Relaxed surfaces of MoO6W (P21/m)

Miller indices refer to the conventional cell with roughly a = 3.8 Å, b = 3.7 Å, c = 13.8 Å, beta = 90.2°. A slab's termination, or an adsorbate's site, needn't be the most stable one. Unless it was free, the lattice is the bulk crystal's, which may come from another functional.

A (001) slab (2 Mo, 12 O and 2 W atoms), relaxed in r2SCAN+rVV10 with the first 7 atoms held:
16
Lattice="3.7022 0 0 0 3.833 0 0 0 27.9374" pbc="T T F"
O 2.777 1.897 11.459
O 0.926 3.745 11.739
W 0.926 1.699 11.993
O 0.926 1.792 13.673
O 2.777 3.71 14.335
Mo 2.777 3.578 15.999
O 2.777 1.843 16.252
O 2.777 1.989 7.359
W 2.777 2.076 9.038
O 2.777 0.037 9.291
O 0.926 1.885 9.574
O 0.926 0.006 16.521
O 2.777 3.823 18.391
O 0.926 1.989 18.661
Mo 0.926 0.248 18.916
O 0.926 0.121 20.576

A (001) slab (4 Mo, 24 O and 4 W atoms), relaxed in r2SCAN+rVV10 with the first 18 atoms held:
32
Lattice="3.7022 0 0 0 3.833 0 0 0 41.7965" pbc="T T F"
O 0.926 1.792 13.673
O 2.777 3.71 14.335
Mo 2.777 3.578 15.999
O 2.777 1.843 16.252
O 0.926 0.008 16.521
O 2.777 3.825 18.382
O 0.926 1.99 18.65
Mo 0.926 0.255 18.904
O 0.926 0.123 20.567
O 2.777 2.041 21.229
W 2.777 2.134 22.91
O 2.777 0.088 23.163
O 0.926 1.936 23.444
O 2.777 1.945 25.318
O 0.926 3.793 25.598
W 0.926 1.747 25.852
O 0.926 1.84 27.533
O 2.777 3.758 28.194
O 2.777 1.992 7.36
W 2.777 2.079 9.038
O 2.777 0.039 9.293
O 0.926 1.887 9.575
O 2.777 1.897 11.46
O 0.926 3.746 11.736
W 0.926 1.701 11.993
Mo 2.777 3.629 29.858
O 2.777 1.893 30.115
O 0.926 0.057 30.379
O 2.777 0.04 32.251
O 0.926 2.038 32.521
Mo 0.926 0.298 32.777
O 0.926 0.171 34.437
